Relaxed point defects in K6TaNb5O18 (Pmm2)

Each is one defect in a periodic cell, named by the atoms that it adds and removes. Nearby atoms may have rearranged, and its site needn't be the most stable one. Unless it was free, the lattice is the bulk crystal's, which may come from another functional.

O in place of one Ta atom (K24Nb20O73Ta3, charge -2, atomic moments summing to 0.9 μB), loosely relaxed in r2SCAN:
120
Lattice="0 5.626 -8.1684 0 5.626 8.1684 16.878 0 0" pbc="T T T"
K 8.431 5.614 -8.081
K 14.051 5.657 -8.071
K 2.7 5.6 -8.001
O 5.631 5.608 -7.993
O 11.262 5.633 -8.011
O 16.753 5.462 -7.902
O 16.533 5.334 -6.562
O 15.661 4.333 -6.231
Nb 5.561 5.593 -6.102
Nb 11.229 5.645 -6.112
O 7.112 4.247 -5.954
O 9.922 4.208 -5.958
O 12.785 4.301 -5.954
O 7.059 7.015 -5.952
O 9.85 7.03 -5.962
O 1.509 7.089 -5.988
O 12.592 7.105 -5.967
O 1.594 4.135 -5.932
O 4.315 4.16 -5.946
O 4.277 7.033 -5.948
K 0.041 2.949 -4.073
K 2.707 5.614 -4.057
K 14.202 5.667 -4.086
K 0.004 8.286 -4.084
K 5.635 2.797 -3.992
K 11.272 2.829 -4.001
K 8.455 5.619 -4.001
K 5.619 8.436 -3.997
K 11.257 8.451 -4.005
O 2.812 2.745 -3.872
O 8.449 2.812 -3.909
O 14.148 2.872 -3.942
O 5.642 5.61 -3.921
O 11.264 5.639 -3.926
O 8.442 8.438 -3.92
O 2.806 8.463 -3.899
O 14.028 8.473 -3.894
O 16.85 5.597 -3.755
Nb 2.83 2.811 -1.986
Nb 8.481 2.811 -2.023
Nb 14.141 2.844 -2.013
Ta 0.051 5.62 -1.961
Nb 5.659 5.619 -2.03
Nb 11.304 5.636 -2.039
Nb 2.842 8.424 -2.005
Nb 8.475 8.448 -2.027
Nb 14.125 8.437 -2.025
O 7.003 1.415 -1.861
O 9.813 1.396 -1.856
O 12.639 1.428 -1.923
O 15.457 1.367 -1.866
O 4.187 4.215 -1.904
O 6.999 4.198 -1.878
O 9.819 4.233 -1.878
O 12.636 4.212 -1.926
O 4.19 7.011 -1.914
O 7.003 7.034 -1.889
O 9.814 7.018 -1.892
O 12.627 7.053 -1.874
O 1.331 9.849 -1.875
O 6.997 9.816 -1.861
O 12.624 9.847 -1.866
O 4.177 9.855 -1.86
O 9.812 9.86 -1.885
O 15.446 9.882 -1.901
O 1.331 1.363 -1.82
O 4.177 1.365 -1.84
O 1.37 4.178 -1.811
O 15.451 4.221 -1.803
O 1.386 7.037 -1.837
O 15.44 7.031 -1.837
O 2.847 2.829 0.149
K 5.598 2.806 0.092
K 11.243 2.814 0.073
O 13.998 2.852 0.104
K 2.824 5.608 0.099
O 5.632 5.619 0.143
K 8.419 5.623 0.075
O 11.24 5.635 0.146
K 14.045 5.623 0.089
K 0.029 8.417 0.094
O 2.849 8.398 0.131
K 5.618 8.421 0.089
K 11.23 8.444 0.076
K 16.867 2.698 0.179
O 8.429 2.809 0.163
O 16.853 5.637 0.198
O 8.451 8.434 0.154
O 14.044 8.45 0.16
Nb 14.053 2.81 2.032
Nb 11.17 5.56 2.045
Nb 2.729 2.763 2.065
Nb 8.361 2.777 2.056
Nb 5.571 5.607 2.051
Ta 16.863 5.617 2.066
Nb 2.756 8.418 2.053
Nb 8.41 8.425 2.054
Nb 13.988 8.376 2.05
O 15.363 1.606 2.218
O 4.3 4.225 2.238
O 7.093 4.227 2.222
O 9.851 4.206 2.196
O 1.387 4.255 2.205
O 15.429 4.339 2.212
O 1.436 6.97 2.207
O 7.108 7.02 2.21
O 9.901 7.077 2.226
O 12.675 7.089 2.189
O 15.536 7.141 2.21
O 12.644 4.359 2.259
O 4.329 7.02 2.255
K 2.847 5.613 4.163
K 8.438 5.628 4.173
K 14.053 5.645 4.163
O -0.002 5.65 4.211
O 5.656 5.617 4.278
O 11.225 5.652 4.253
Ta 0.019 5.615 6.045
Nb 11.307 5.636 6.139
Nb 5.645 5.628 6.16

O in place of one Ta atom (K24Nb20O73Ta3, charge -4, atomic moments summing to 0.9 μB), loosely relaxed in r2SCAN:
120
Lattice="0 5.626 -8.1684 0 5.626 8.1684 16.878 0 0" pbc="T T T"
K 8.436 5.625 -8.065
K 2.75 5.607 -8.012
O 5.644 5.617 -8.005
O 11.23 5.634 -7.998
K 14.162 5.64 -7.99
O 16.722 5.484 -7.018
Nb 5.611 5.618 -6.107
Nb 11.259 5.622 -6.102
O 4.306 4.184 -5.97
O 12.581 4.204 -5.967
O 4.276 7.036 -5.97
O 1.51 7.094 -5.982
O 12.584 7.059 -5.958
O 1.583 4.128 -5.875
O 15.313 4.13 -5.883
O 7.063 4.231 -5.944
O 9.819 4.231 -5.943
O 7.049 7.028 -5.946
O 9.817 7.029 -5.94
O 15.33 7.161 -5.848
K 0.007 2.972 -4.092
K 2.7 5.626 -4.064
K 14.172 5.634 -4.052
K 0.006 8.286 -4.084
K 5.631 2.805 -4.004
K 11.247 2.812 -4
K 8.439 5.627 -4
K 5.623 8.439 -4.009
K 11.251 8.446 -3.998
O 2.865 2.78 -3.89
O 8.436 2.809 -3.901
O 14.007 2.804 -3.893
O 5.633 5.62 -3.919
O 11.244 5.632 -3.911
O 2.852 8.419 -3.915
O 8.436 8.442 -3.901
O 14.028 8.489 -3.869
O 0.002 5.629 -3.733
O 1.394 1.385 -1.977
O 15.471 1.4 -1.997
Nb 2.806 2.824 -2.007
Nb 8.442 2.813 -2.013
Nb 14.096 2.815 -2.005
Nb 5.619 5.633 -2.028
Nb 11.276 5.627 -2.021
Nb 2.79 8.433 -2.016
Nb 8.449 8.445 -2.014
Nb 14.093 8.443 -1.99
O 1.396 9.835 -2.019
O 7.029 1.405 -1.859
O 9.835 1.408 -1.851
O 4.226 4.212 -1.894
O 7.027 4.211 -1.875
O 9.834 4.226 -1.877
O 12.641 4.225 -1.886
Ta 0.005 5.627 -1.944
O 4.225 7.017 -1.897
O 7.033 7.027 -1.88
O 9.837 7.031 -1.873
O 12.647 7.044 -1.885
O 4.219 9.839 -1.865
O 7.029 9.833 -1.855
O 9.838 9.844 -1.854
O 15.49 9.883 -1.895
O 4.214 1.383 -1.846
O 12.647 1.409 -1.847
O 1.402 4.197 -1.816
O 15.457 4.22 -1.813
O 1.414 7.035 -1.809
O 15.472 7.053 -1.81
O 12.657 9.864 -1.833
O 2.842 2.811 0.125
K 5.616 2.811 0.1
K 11.253 2.819 0.103
O 14.044 2.803 0.124
K 2.824 5.617 0.108
O 5.641 5.622 0.139
K 8.436 5.625 0.094
O 11.233 5.628 0.146
K 14.051 5.629 0.111
O 2.834 8.439 0.116
K 5.62 8.429 0.095
K 11.254 8.437 0.105
O 14.035 8.44 0.14
K 16.867 2.719 0.174
O 8.435 2.817 0.16
O 0.001 5.627 0.199
O 8.436 8.432 0.159
K 0.012 8.552 0.179
Nb 5.59 5.611 2.049
Nb 2.746 2.756 2.056
Nb 8.435 2.817 2.061
Nb 14.096 2.791 2.057
Nb 11.272 5.627 2.056
Ta 16.873 5.62 2.079
Nb 8.431 8.426 2.061
Nb 2.774 8.453 2.05
Nb 14.101 8.459 2.068
O 1.408 4.244 2.198
O 4.284 4.232 2.228
O 7.059 4.219 2.229
O 9.814 4.22 2.226
O 15.448 4.272 2.185
O 1.421 6.987 2.194
O 4.298 7.006 2.25
O 7.06 7.033 2.222
O 9.82 7.039 2.231
O 15.467 7.002 2.197
O 12.584 4.249 2.259
O 12.582 7.012 2.251
K 2.846 5.616 4.141
K 8.437 5.626 4.171
K 14.033 5.63 4.152
O 16.863 5.615 4.159
O 5.653 5.618 4.279
O 11.219 5.627 4.289
Ta 0.012 5.632 6.028
Nb 5.613 5.624 6.161
Nb 11.276 5.632 6.17
O 0.123 5.712 8.032

O in place of one Nb atom (K24Nb19O73Ta4, charge -1), loosely relaxed in r2SCAN:
120
Lattice="0 5.626 -8.1684 0 5.626 8.1684 16.878 0 0" pbc="T T T"
K 8.484 5.648 -8.083
K 14.066 5.614 -8.085
K 2.881 5.613 -8.013
O 11.244 5.629 -8
O 16.871 5.614 -7.985
O 5.761 5.502 -7.735
O 5.939 5.334 -6.449
O 6.826 4.418 -6.15
Ta 0.039 5.597 -6.078
Nb 11.279 5.65 -6.103
O 4.112 4.124 -5.983
O 12.581 4.197 -5.953
O 15.411 4.255 -5.96
O 12.66 7.025 -5.964
O 15.457 7.004 -5.953
O 4.11 7.1 -5.988
O 9.908 7.101 -5.95
O 1.33 4.192 -5.945
O 9.7 4.308 -5.939
O 1.326 7.038 -5.95
K 2.902 5.614 -4.075
K 5.615 8.295 -4.104
K 11.248 2.824 -3.989
K 16.866 2.801 -3.994
K 5.573 2.912 -4.039
K 14.048 5.618 -3.994
K 8.354 5.67 -4.033
K 0 8.442 -3.994
K 11.249 8.443 -3.993
O 2.806 2.766 -3.88
O 14.064 2.812 -3.908
O 8.367 2.855 -3.932
O 11.247 5.635 -3.915
O 16.861 5.615 -3.917
O 14.072 8.438 -3.92
O 2.808 8.48 -3.894
O 8.451 8.476 -3.892
O 5.67 5.594 -3.792
Nb 2.76 2.816 -1.988
Nb 8.374 2.84 -2.002
Nb 14.032 2.809 -2.022
Nb 5.556 5.623 -2.009
Nb 11.208 5.635 -2.028
Ta 16.838 5.622 -2.011
Nb 2.754 8.427 -2.004
Nb 8.381 8.439 -2.014
Nb 14.037 8.445 -2.028
O 1.428 1.368 -1.857
O 9.873 1.423 -1.917
O 12.694 1.397 -1.861
O 15.507 1.409 -1.861
O 1.419 4.236 -1.907
O 9.875 4.208 -1.911
O 12.689 4.23 -1.873
O 15.507 4.213 -1.881
O 1.418 7.011 -1.913
O 12.693 7.022 -1.886
O 15.506 7.031 -1.89
O 4.228 7.059 -1.852
O 9.877 7.053 -1.864
O 9.887 9.841 -1.869
O 15.512 9.833 -1.867
O 1.429 9.873 -1.863
O 7.059 9.884 -1.85
O 12.696 9.858 -1.883
O 4.28 1.381 -1.809
O 7.051 1.371 -1.822
O 4.239 4.174 -1.824
O 7.065 4.215 -1.815
O 7.074 7.037 -1.841
O 4.282 9.849 -1.826
K 0.011 2.81 0.091
O 2.756 2.835 0.143
K 11.266 2.806 0.071
O 8.505 2.853 0.131
K 2.789 5.616 0.095
K 8.455 5.619 0.082
K 14.082 5.625 0.073
O 2.761 8.404 0.144
K 5.603 8.412 0.086
K 11.281 8.442 0.074
K 16.874 8.429 0.093
K 5.618 2.725 0.168
O 14.083 2.807 0.172
O 5.653 5.643 0.192
O 11.27 5.623 0.161
O 16.865 5.626 0.151
O 14.061 8.438 0.164
O 8.455 8.458 0.187
Nb 8.441 2.804 2.049
Nb 5.608 5.608 2.038
Nb 2.853 2.746 2.06
Nb 14.151 2.778 2.059
Nb 11.347 5.545 2.055
Ta 0.039 5.62 2.072
Nb 8.549 8.342 2.074
Nb 2.844 8.447 2.058
Nb 14.092 8.425 2.058
O 7.156 1.51 2.168
O 1.319 4.246 2.229
O 12.658 4.189 2.202
O 15.426 4.24 2.207
O 4.209 4.257 2.197
O 7.072 4.314 2.216
O 9.854 4.318 2.24
O 1.315 7.029 2.228
O 4.174 6.988 2.211
O 15.413 7.022 2.208
O 9.847 7.055 2.2
O 12.618 7.057 2.219
O 6.966 7.183 2.217
K 2.763 5.623 4.158
O 5.625 5.643 4.218
K 8.45 5.631 4.171
O 11.276 5.638 4.249
K 14.068 5.627 4.179
O 16.846 5.627 4.278
Nb 5.588 5.621 6.034
Nb 11.205 5.631 6.139
Ta 16.848 5.628 6.177

O in place of one Nb atom (K24Nb19O73Ta4, charge -3), loosely relaxed in r2SCAN:
120
Lattice="0 5.626 -8.1684 0 5.626 8.1684 16.878 0 0" pbc="T T T"
K 2.769 5.628 -8.137
K 14.071 5.626 -8.087
K 8.337 5.626 -8.033
O 11.289 5.625 -8.013
O 16.861 5.625 -8.013
O 4.579 5.621 -6.349
Nb 11.22 5.627 -6.118
Ta 16.867 5.626 -6.094
O 7.12 4.141 -5.982
O 1.337 4.227 -5.958
O 9.923 4.21 -5.985
O 12.706 4.227 -5.967
O 1.334 7.027 -5.958
O 9.922 7.042 -5.985
O 12.705 7.026 -5.966
O 7.12 7.114 -5.984
O 15.479 4.227 -5.948
O 15.477 7.023 -5.949
O 4.065 6.847 -5.758
O 4.069 4.401 -5.746
K 5.635 2.948 -4.055
K 8.28 5.627 -4.084
K 5.633 8.306 -4.057
K 11.253 2.81 -4.012
K 16.863 2.822 -3.986
K 14.066 5.626 -3.997
K 11.253 8.443 -4.012
K 16.864 8.43 -3.986
O 8.507 2.849 -3.929
O 14.091 2.812 -3.918
O 2.761 2.855 -3.921
K 2.781 5.628 -3.869
O 11.284 5.625 -3.94
O 16.872 5.625 -3.889
O 2.763 8.396 -3.921
O 8.506 8.403 -3.929
O 14.091 8.439 -3.918
O 5.579 5.627 -3.691
O 4.187 1.425 -1.981
O 7.066 1.424 -2.05
Nb 2.8 2.827 -2.019
Nb 8.398 2.806 -2.03
Nb 14.047 2.817 -2.027
Nb 11.204 5.628 -2.042
Ta 16.856 5.627 -1.987
Nb 2.801 8.43 -2.019
Nb 14.047 8.437 -2.027
Nb 8.398 8.452 -2.03
O 4.187 9.827 -1.981
O 7.065 9.828 -2.05
O 1.39 1.393 -1.884
O 9.883 1.409 -1.879
O 12.697 1.402 -1.868
O 15.501 1.398 -1.896
O 9.897 4.216 -1.901
O 12.703 4.222 -1.892
O 15.499 4.221 -1.861
Nb 5.617 5.629 -1.903
O 9.896 7.034 -1.901
O 12.703 7.028 -1.892
O 15.5 7.029 -1.861
O 9.884 9.841 -1.879
O 12.697 9.848 -1.868
O 1.389 9.856 -1.883
O 15.502 9.852 -1.896
O 1.389 4.231 -1.834
O 4.184 4.181 -1.781
O 7.063 4.216 -1.807
O 1.39 7.02 -1.834
O 7.063 7.036 -1.805
O 4.185 7.071 -1.777
O 8.489 2.803 0.113
K 11.247 2.822 0.079
K 16.867 2.803 0.091
K 2.819 5.626 0.131
K 8.448 5.626 0.105
O 11.295 5.626 0.135
K 14.052 5.626 0.085
O 8.489 8.449 0.113
K 11.247 8.431 0.079
K 16.867 8.448 0.091
O 2.806 2.726 0.191
K 5.615 2.683 0.18
O 14.094 2.809 0.158
O 5.56 5.623 0.243
O 16.874 5.625 0.184
O 14.094 8.441 0.158
O 2.809 8.529 0.193
K 5.617 8.573 0.181
Nb 8.38 2.75 2.041
Nb 11.209 5.626 2.042
Nb 8.38 8.505 2.042
Nb 2.767 2.826 2.081
Nb 14.042 2.799 2.054
Ta 16.828 5.625 2.091
Nb 2.766 8.425 2.082
Nb 14.042 8.453 2.054
O 4.216 4.121 2.204
O 1.411 4.216 2.188
O 9.944 4.226 2.22
O 12.741 4.227 2.214
O 15.526 4.218 2.21
O 7.081 4.252 2.175
Nb 5.675 5.627 2.17
O 1.409 7.035 2.188
O 7.08 7.001 2.175
O 9.944 7.025 2.22
O 12.74 7.025 2.214
O 15.525 7.032 2.21
O 4.216 7.129 2.204
O 5.596 5.624 4.118
K 8.453 5.627 4.147
O 0.022 5.625 4.234
K 2.826 5.626 4.165
K 14.062 5.626 4.172
O 11.302 5.626 4.265
Nb 11.223 5.628 6.147
Nb 5.582 5.629 6.221
Ta 16.866 5.627 6.16
O 5.758 5.626 8.003

O in place of one Nb atom (K24Nb19O73Ta4, charge -5), loosely relaxed in r2SCAN:
120
Lattice="0 5.626 -8.1684 0 5.626 8.1684 16.878 0 0" pbc="T T T"
K 2.811 5.622 -8.065
K 14.065 5.622 -8.063
O -0.001 5.621 -7.999
O 5.591 5.647 -8.042
O 11.283 5.651 -8.038
Ta -0.001 5.621 -6.079
Nb 5.656 5.658 -6.1
Nb 11.223 5.655 -6.095
O 6.994 4.193 -5.988
O 9.882 4.194 -5.99
O 4.12 7.018 -5.981
O 12.758 7.017 -5.979
O 1.365 4.231 -5.942
O 4.127 4.197 -5.924
O 12.75 4.196 -5.921
O 15.512 4.231 -5.94
O 1.363 7.029 -5.945
O 15.515 7.03 -5.943
O 6.867 6.94 -5.846
O 10.016 6.937 -5.826
K 8.436 5.755 -4.08
K 0 2.813 -3.987
K 5.594 2.813 -4.023
O 8.443 2.819 -4.043
K 11.28 2.814 -4.019
K 2.798 5.623 -3.996
K 14.078 5.623 -3.993
K -0.002 8.439 -3.99
K 5.706 8.438 -4.038
K 11.176 8.439 -4.029
O 2.766 2.812 -3.883
O 14.11 2.812 -3.88
O -0.001 5.622 -3.897
O 5.516 5.621 -3.898
O 11.362 5.614 -3.892
O 2.782 8.438 -3.917
O 14.093 8.439 -3.915
O 8.436 8.436 -3.74
Nb 8.43 2.811 -2.097
Nb 2.815 2.814 -1.997
Nb 14.061 2.814 -1.994
O 7 4.235 -2.034
O 9.872 4.233 -2.024
Nb 5.636 5.621 -2.004
Nb 11.237 5.615 -1.999
Ta 16.876 5.628 -1.988
Nb 2.817 8.439 -2.02
Nb 8.439 8.441 -1.956
Nb 14.054 8.439 -2.017
O 1.384 1.393 -1.857
O 15.492 1.394 -1.856
O 1.384 4.232 -1.857
O 15.493 4.231 -1.857
O 1.382 7.023 -1.875
O 4.178 7.039 -1.88
O 12.697 7.039 -1.876
O 15.495 7.023 -1.875
O 4.179 9.837 -1.88
O 12.697 9.839 -1.876
O 1.382 9.854 -1.875
O 15.495 9.854 -1.875
O 4.19 1.417 -1.838
O 12.687 1.418 -1.833
O 4.189 4.209 -1.839
O 12.688 4.209 -1.834
O 7.004 7.015 -1.817
O 9.873 7.016 -1.817
O 7.003 9.862 -1.818
O 9.873 9.862 -1.819
O 8.427 2.809 -0.24
K -0.001 2.813 0.108
K 2.811 5.63 0.103
O 5.591 5.604 0.127
O 11.282 5.601 0.131
K 14.065 5.631 0.105
K -0.001 8.439 0.102
O 2.77 8.439 0.147
K 5.616 8.439 0.111
K 11.261 8.439 0.112
O 14.107 8.439 0.15
K 8.439 0.156 0.212
O 2.761 2.813 0.165
K 5.776 2.813 0.205
K 11.099 2.814 0.208
O 14.117 2.813 0.167
K 8.439 5.47 0.211
O -0.001 5.63 0.169
O 8.437 8.439 0.203
O 8.48 2.834 1.11
Nb 2.809 2.813 2.063
Nb 14.068 2.812 2.065
Ta -0.001 5.631 2.089
Nb 5.653 5.594 2.069
Nb 11.226 5.596 2.074
Nb 2.823 8.439 2.058
Nb 8.439 8.437 2.099
Nb 14.054 8.439 2.061
O 1.363 4.223 2.223
O 4.118 4.236 2.188
O 12.759 4.236 2.189
O 15.514 4.223 2.225
O 1.365 7.022 2.226
O 15.512 7.022 2.227
O 4.128 7.057 2.245
O 6.995 7.059 2.183
O 9.882 7.06 2.182
O 12.749 7.058 2.247
O 6.864 4.313 2.33
O 10.016 4.319 2.351
K 8.435 5.497 4.09
K 2.796 5.629 4.172
K 14.08 5.629 4.175
O -0.001 5.629 4.272
O 5.511 5.631 4.271
O 11.367 5.638 4.277
O 7.001 7.014 6.13
O 9.871 7.016 6.139
Nb 5.632 5.632 6.164
Nb 11.24 5.638 6.169
Ta 16.876 5.625 6.181

O in place of one Nb atom (K24Nb19O73Ta4, charge -2, atomic moments summing to 0.9 μB), loosely relaxed in r2SCAN:
120
Lattice="0 5.626 -8.1684 0 5.626 8.1684 16.878 0 0" pbc="T T T"
K 14.069 5.616 -8.077
K 8.456 5.656 -8.068
K 2.915 5.599 -7.985
O 11.256 5.634 -8.005
O 16.868 5.611 -7.986
O 5.77 5.483 -7.862
O 5.951 5.309 -6.525
O 6.875 4.349 -6.204
Ta 0.036 5.591 -6.078
Nb 11.275 5.641 -6.109
O 12.604 4.211 -5.955
O 9.741 4.303 -5.95
O 15.409 4.253 -5.952
O 12.667 7.036 -5.957
O 15.457 7.009 -5.951
O 4.1 7.097 -5.973
O 9.924 7.104 -5.963
O 4.02 4.129 -5.915
O 1.296 4.175 -5.947
O 1.328 7.022 -5.945
K 5.577 2.926 -4.075
K 2.882 5.612 -4.058
K 8.323 5.669 -4.079
K 5.609 8.307 -4.09
K 11.239 2.83 -3.995
K 16.864 2.795 -3.986
K 14.051 5.62 -3.992
K 16.876 8.44 -3.991
K 11.253 8.451 -3.997
O 2.787 2.744 -3.863
O 14.069 2.812 -3.907
O 8.372 2.874 -3.94
O 11.255 5.641 -3.924
O 16.856 5.612 -3.914
O 14.074 8.441 -3.918
O 2.793 8.467 -3.891
O 8.486 8.479 -3.895
O 5.651 5.597 -3.796
Nb 2.76 2.805 -1.981
Nb 8.366 2.84 -2.011
Nb 14.036 2.811 -2.02
Nb 5.555 5.618 -2.012
Nb 11.204 5.634 -2.035
Ta 16.84 5.617 -2.007
Nb 2.75 8.427 -1.999
Nb 8.384 8.44 -2.024
Nb 14.039 8.444 -2.025
O 7.059 1.38 -1.853
O 9.878 1.429 -1.915
O 12.701 1.401 -1.855
O 15.511 1.408 -1.856
O 1.416 4.229 -1.897
O 9.882 4.216 -1.918
O 12.697 4.232 -1.875
O 15.513 4.209 -1.876
O 1.413 7.002 -1.906
O 12.701 7.024 -1.886
O 15.511 7.028 -1.886
O 4.221 7.052 -1.852
O 9.888 7.053 -1.871
O 4.271 9.837 -1.855
O 15.516 9.829 -1.856
O 1.425 9.869 -1.856
O 7.07 9.878 -1.884
O 9.892 9.852 -1.861
O 12.703 9.859 -1.881
O 1.426 1.357 -1.835
O 4.272 1.379 -1.802
O 4.236 4.166 -1.823
O 7.067 4.221 -1.815
O 7.073 7.041 -1.85
K 0.014 2.806 0.106
K 11.266 2.814 0.074
O 8.51 2.858 0.112
K 2.792 5.607 0.108
K 8.455 5.626 0.085
K 14.081 5.624 0.08
O 2.762 8.4 0.131
K 5.594 8.423 0.101
K 11.277 8.445 0.078
K 16.876 8.423 0.102
K 5.629 2.698 0.186
O 2.761 2.828 0.151
O 14.084 2.811 0.17
O 5.649 5.641 0.188
O 11.273 5.637 0.152
O 16.865 5.62 0.152
O 8.468 8.449 0.164
O 14.066 8.436 0.162
Nb 8.452 2.803 2.038
Nb 5.623 5.607 2.04
Nb 11.332 5.56 2.049
Nb 2.855 2.749 2.069
Nb 14.142 2.777 2.06
Ta 0.036 5.609 2.076
Nb 2.841 8.427 2.056
Nb 8.522 8.371 2.053
Nb 14.094 8.423 2.059
O 7.143 1.602 2.225
O 1.315 4.239 2.235
O 4.214 4.247 2.207
O 12.665 4.21 2.199
O 15.425 4.234 2.221
O 7.081 4.336 2.221
O 1.287 7.01 2.25
O 4.169 6.98 2.213
O 15.412 7.013 2.211
O 9.841 7.087 2.193
O 12.616 7.081 2.227
O 6.98 7.157 2.217
O 9.866 4.357 2.259
K 2.766 5.613 4.163
K 8.445 5.649 4.172
K 14.067 5.628 4.182
O 5.617 5.653 4.233
O 16.842 5.619 4.288
O 11.286 5.655 4.253
Nb 5.585 5.614 6.062
Nb 11.204 5.637 6.14
Ta 16.849 5.624 6.187

O in place of one Nb atom (K24Nb19O73Ta4, charge -4, atomic moments summing to 0.9 μB), loosely relaxed in r2SCAN:
120
Lattice="0 5.626 -8.1684 0 5.626 8.1684 16.878 0 0" pbc="T T T"
K 2.808 5.617 -8.066
K 14.066 5.627 -8.059
O 0 5.622 -8.001
O 5.593 5.629 -8.048
O 11.296 5.624 -8.032
K 8.429 5.731 -7.99
Ta 0.001 5.618 -6.082
Nb 5.644 5.646 -6.115
Nb 11.213 5.672 -6.103
O 6.995 4.175 -5.974
O 9.862 4.202 -5.965
O 4.122 7.003 -5.966
O 12.739 7.028 -5.965
O 1.366 4.23 -5.948
O 4.13 4.189 -5.915
O 12.74 4.202 -5.928
O 15.51 4.233 -5.94
O 6.86 6.919 -5.851
O 1.362 7.031 -5.944
O 9.985 6.965 -5.939
O 15.507 7.03 -5.946
K 8.437 5.758 -4.093
K 5.705 8.434 -4.059
K 11.175 8.441 -4.051
K -0.001 2.813 -3.992
K 5.587 2.805 -4.018
O 8.443 2.821 -3.985
K 11.287 2.823 -4.016
K 2.8 5.618 -3.997
K 14.074 5.626 -3.998
K -0.001 8.439 -3.993
O 2.766 2.808 -3.883
O 14.111 2.818 -3.881
O 0 5.622 -3.895
O 5.559 5.578 -3.881
O 11.315 5.633 -3.904
O 2.784 8.432 -3.913
O 14.094 8.444 -3.911
O 8.438 8.436 -3.775
Nb 8.434 2.81 -2.121
O 7.015 1.388 -2.005
Nb 2.81 2.81 -2.002
Nb 14.063 2.819 -1.999
O 9.861 4.232 -1.985
Ta 0.001 5.624 -1.989
Nb 5.622 5.628 -2.001
Nb 11.239 5.627 -2.007
Nb 2.805 8.442 -2.021
Nb 8.437 8.441 -1.992
Nb 14.068 8.436 -2.019
O 1.388 1.39 -1.854
O 4.194 1.402 -1.855
O 9.848 1.426 -1.922
O 15.49 1.397 -1.857
O 1.39 4.229 -1.858
O 7.026 4.197 -1.922
O 12.685 4.225 -1.853
O 15.493 4.235 -1.853
O 1.389 7.018 -1.872
O 4.192 7.024 -1.889
O 12.688 7.048 -1.887
O 15.495 7.029 -1.876
O 1.385 9.849 -1.878
O 4.19 9.827 -1.888
O 12.686 9.854 -1.887
O 15.491 9.858 -1.871
O 12.674 1.434 -1.83
O 4.204 4.192 -1.836
O 7.021 6.998 -1.83
O 9.873 7.028 -1.824
O 7.004 9.849 -1.825
O 9.857 9.877 -1.83
O 8.42 2.792 -0.095
K 0 2.813 0.112
K 2.811 5.625 0.107
O 5.581 5.629 0.135
O 11.281 5.621 0.126
K 14.069 5.636 0.104
K 0 8.439 0.106
O 2.779 8.434 0.144
K 5.609 8.431 0.104
K 11.266 8.448 0.105
O 14.098 8.443 0.146
O 2.773 2.802 0.167
K 5.702 2.797 0.169
K 11.165 2.831 0.174
O 14.105 2.822 0.17
K 8.447 5.512 0.179
O 0.001 5.629 0.167
O 8.438 8.436 0.193
O 8.452 2.85 1.235
Nb 2.803 2.81 2.065
Nb 14.073 2.817 2.067
Nb 5.661 5.583 2.064
Nb 11.237 5.611 2.06
Ta 16.875 5.635 2.086
Nb 2.825 8.431 2.055
Nb 8.438 8.439 2.059
Nb 14.051 8.45 2.057
O 1.372 4.222 2.221
O 4.137 4.224 2.199
O 15.517 4.22 2.225
O 6.891 4.293 2.233
O 12.759 4.251 2.204
O 1.369 7.019 2.227
O 15.512 7.022 2.22
O 4.137 7.052 2.239
O 7.012 7.052 2.21
O 9.881 7.078 2.198
O 10.028 4.337 2.345
O 12.748 7.064 2.257
K 8.436 5.495 4.078
K 2.801 5.626 4.168
K 14.079 5.635 4.174
O 0 5.629 4.274
O 5.553 5.614 4.261
O 11.325 5.68 4.293
Nb 5.629 5.622 6.156
Nb 11.254 5.626 6.171
Ta 16.873 5.629 6.18
